Relaxed structures: Fm-3m Cu(100) on P-43m Cu3TaS4(100)

9 cells of Cu(100) on 2 of Cu3TaS4(100), with [01-1] along [011]; the film is strained by +1.8% and +1.8% in the plane and −2.6% along its normal. The learned potential PET-MAD placed the film on the substrate, for up to three pairs of terminations. DFT then relaxed up to 6 Å on each side of the interface, with the rest of the substrate held and the rest of the film rigid, and the same atoms of each slab alone.

The interface (Cu87S32Ta8), relaxed in r2SCAN+rVV10:
127
Lattice="5.4481 5.4481 0 -5.4481 5.4481 0 0 0 46.08" pbc="T T F"
Cu 2.723 2.725 6.952
S 1.382 1.383 8.116
S -1.34 4.108 8.11
S 1.344 6.791 8.107
S -1.38 9.514 8.113
Ta -2.722 2.724 9.294
Cu 0.003 2.796 9.445
Cu 2.644 5.447 9.445
Cu -2.652 5.451 9.443
Cu 0 8.092 9.446
Ta 2.726 2.725 9.485
S 4.034 6.858 10.688
S 1.412 9.481 10.69
S 1.392 4.053 10.804
S -1.396 6.84 10.805
Cu 2.724 8.171 12.097
Cu 2.723 2.724 12.175
S 1.391 1.391 13.523
S -1.391 4.057 13.523
S 4.057 4.057 13.523
S 1.391 6.839 13.523
Ta -2.724 2.724 14.856
Cu 0 2.724 14.856
Ta 2.724 2.724 14.856
Cu -2.724 5.448 14.856
Cu 2.724 5.448 14.856
Cu 0 8.172 14.856
S -1.391 1.391 16.19
S -4.057 4.057 16.19
S 1.391 4.057 16.19
S -1.391 6.839 16.19
Cu -2.724 2.724 17.581
Cu 2.724 2.724 17.581
S 1.391 1.391 18.971
S -1.391 4.057 18.971
S 4.057 4.057 18.971
S 1.391 6.839 18.971
Ta -2.724 2.724 20.305
Cu 0 2.724 20.305
Ta 2.724 2.724 20.305
Cu -2.724 5.448 20.305
Cu 2.724 5.448 20.305
Cu 0 8.172 20.305
S -1.391 1.391 21.638
S -4.057 4.057 21.638
S 1.391 4.057 21.638
S -1.391 6.839 21.638
Cu 2.748 2.768 22.976
Cu 2.728 8.137 23.098
S 1.362 1.429 24.216
S 4.056 4.092 24.332
S -1.446 3.938 24.491
S 1.516 6.872 24.561
Cu -2.856 5.405 25.417
Cu -0.012 2.623 25.593
Ta -2.732 8.15 25.639
Cu 0.031 8.273 25.566
Cu 2.867 5.459 25.752
Ta -2.717 2.74 26.183
S -1.395 6.646 26.703
S 1.331 4.014 26.922
S -4.284 4.374 26.889
S -1.066 1.224 27.09
Cu 0.81 6.398 27.195
Cu -1.202 2.907 28.843
Cu 2.461 2.893 28.814
Cu -2.968 4.68 28.826
Cu 0.683 8.321 28.807
Cu 0.638 1.063 28.928
Cu 4.286 4.694 28.943
Cu -1.184 6.522 28.918
Cu 2.495 6.548 28.889
Cu 0.632 4.688 28.982
Cu 0.647 2.869 30.621
Cu -1.2 4.683 30.584
Cu 2.483 4.701 30.623
Cu -3.001 6.526 30.579
Cu 0.665 6.548 30.577
Cu -1.167 8.345 30.583
Cu 2.47 8.347 30.626
Cu 0.666 10.126 30.619
Cu 4.272 6.528 30.655
Cu 0.651 1.063 32.34
Cu -1.164 2.894 32.349
Cu 2.473 2.885 32.338
Cu -2.98 4.716 32.341
Cu 0.641 4.711 32.315
Cu 4.289 4.696 32.349
Cu -1.169 6.518 32.31
Cu 2.457 6.521 32.338
Cu 0.645 8.331 32.335
Cu 0.649 2.888 34.063
Cu -1.167 4.704 34.063
Cu 2.466 4.704 34.063
Cu -2.982 6.52 34.063
Cu 0.65 6.52 34.063
Cu 4.282 6.52 34.063
Cu -1.167 8.336 34.063
Cu 2.466 8.336 34.063
Cu 0.65 10.152 34.063
Cu 0.649 1.072 35.769
Cu -1.167 2.888 35.769
Cu 2.465 2.888 35.769
Cu -2.983 4.704 35.769
Cu 0.649 4.704 35.769
Cu 4.281 4.704 35.769
Cu -1.167 6.52 35.769
Cu 2.465 6.52 35.769
Cu 0.649 8.336 35.769
Cu 0.647 2.887 37.507
Cu -1.169 4.703 37.507
Cu 2.463 4.703 37.507
Cu -2.985 6.519 37.507
Cu 0.647 6.519 37.507
Cu 4.279 6.519 37.507
Cu -1.169 8.335 37.507
Cu 2.463 8.335 37.507
Cu 0.647 10.151 37.507
Cu 0.646 1.07 39.18
Cu -1.17 2.886 39.18
Cu 2.462 2.886 39.18
Cu -2.986 4.702 39.18
Cu 0.646 4.702 39.18
Cu 4.278 4.702 39.18
Cu -1.17 6.518 39.18
Cu 2.462 6.518 39.18
Cu 0.646 8.334 39.18

The strained slab of Fm-3m Cu(100) alone (Cu63), relaxed in r2SCAN+rVV10:
63
Lattice="5.4481 5.4481 0 -5.4481 5.4481 0 0 0 24" pbc="T T F"
Cu 0.67 1.091 6.811
Cu -1.146 2.907 6.812
Cu 2.486 2.906 6.811
Cu -2.962 4.723 6.811
Cu 0.67 4.723 6.812
Cu 4.303 4.722 6.811
Cu -1.145 6.539 6.812
Cu 2.487 6.539 6.811
Cu 0.671 8.355 6.811
Cu 0.67 2.907 8.498
Cu -1.146 4.723 8.498
Cu 2.487 4.723 8.498
Cu -2.962 6.539 8.498
Cu 0.671 6.539 8.498
Cu 4.303 6.539 8.499
Cu -1.145 8.355 8.498
Cu 2.487 8.355 8.498
Cu 0.671 10.171 8.498
Cu 0.671 1.091 10.244
Cu -1.145 2.907 10.244
Cu 2.487 2.907 10.244
Cu -2.961 4.723 10.244
Cu 0.671 4.723 10.244
Cu 4.303 4.723 10.244
Cu -1.145 6.539 10.244
Cu 2.487 6.539 10.244
Cu 0.671 8.355 10.244
Cu 0.671 2.907 12.002
Cu -1.145 4.723 12.002
Cu 2.487 4.723 12.002
Cu -2.961 6.539 12.002
Cu 0.671 6.539 12.002
Cu 4.303 6.539 12.002
Cu -1.145 8.355 12.002
Cu 2.487 8.355 12.002
Cu 0.671 10.171 12.002
Cu 0.67 1.091 13.708
Cu -1.146 2.907 13.708
Cu 2.486 2.907 13.708
Cu -2.962 4.723 13.708
Cu 0.67 4.723 13.708
Cu 4.302 4.723 13.708
Cu -1.146 6.539 13.708
Cu 2.486 6.539 13.708
Cu 0.67 8.355 13.708
Cu 0.668 2.906 15.445
Cu -1.148 4.722 15.445
Cu 2.484 4.722 15.445
Cu -2.964 6.538 15.445
Cu 0.668 6.538 15.445
Cu 4.3 6.538 15.445
Cu -1.148 8.354 15.445
Cu 2.484 8.354 15.445
Cu 0.668 10.17 15.445
Cu 0.668 1.089 17.118
Cu -1.148 2.905 17.118
Cu 2.484 2.905 17.118
Cu -2.964 4.721 17.118
Cu 0.668 4.721 17.118
Cu 4.3 4.721 17.118
Cu -1.148 6.537 17.118
Cu 2.484 6.537 17.118
Cu 0.668 8.353 17.118
